Relaxed structures: KMg4Bi3

In KMg4Bi3, a fraction x of the Mg atoms was replaced by Zn. Every composition used one cell of 8 atoms with 4 of these sites, and the atoms and the lattice relaxed.

KMg4Bi3 (R-3m), relaxed in r2SCAN (VASP):
{"group": "R-3m", "cell": {"a": 4.819, "c": 38.293}, "sites": [["Bi", "3b", 0, 0, 0.5], ["Bi", "6c", 0, 0, 0.2719], ["K", "3a", 0, 0, 0], ["Mg", "6c", 0, 0, 0.1986], ["Mg", "6c", 0, 0, 0.4146]]}

KMg3ZnBi3 (R3m), relaxed in PBEsol (VASP):
{"group": "R3m", "cell": {"a": 4.776, "c": 37.306}, "sites": [["Bi", "3a", 0, 0, 0.2713], ["Bi", "3a", 0, 0, 0.5013], ["Bi", "3a", 0, 0, 0.727], ["K", "3a", 0, 0, 0.9995], ["Mg", "3a", 0, 0, 0.416], ["Mg", "3a", 0, 0, 0.5829], ["Mg", "3a", 0, 0, 0.8027], ["Zn", "3a", 0, 0, 0.1994]]}

KMg2Zn2Bi3 (R-3m), relaxed in PBEsol (VASP):
{"group": "R-3m", "cell": {"a": 4.603, "c": 38.789}, "sites": [["Bi", "3b", 0, 0, 0.5], ["Bi", "6c", 0, 0, 0.2714], ["K", "3a", 0, 0, 0], ["Mg", "6c", 0, 0, 0.1991], ["Zn", "6c", 0, 0, 0.4145]]}

KMgZn3Bi3 (R3m), relaxed in PBEsol (VASP):
{"group": "R3m", "cell": {"a": 4.578, "c": 38.004}, "sites": [["Bi", "3a", 0, 0, 0.2717], ["Bi", "3a", 0, 0, 0.4977], ["Bi", "3a", 0, 0, 0.7314], ["K", "3a", 0, 0, 0.0011], ["Mg", "3a", 0, 0, 0.1984], ["Zn", "3a", 0, 0, 0.415], ["Zn", "3a", 0, 0, 0.5822], ["Zn", "3a", 0, 0, 0.8026]]}

KZn4Bi3 (R-3m), unstable to distortion according to a learned potential, relaxed in PBEsol (VASP):
{"group": "R-3m", "cell": {"a": 4.517, "c": 37.84}, "sites": [["Bi", "3b", 0, 0, 0.5], ["Bi", "6c", 0, 0, 0.2689], ["K", "3a", 0, 0, 0], ["Zn", "6c", 0, 0, 0.1976], ["Zn", "6c", 0, 0, 0.4203]]}
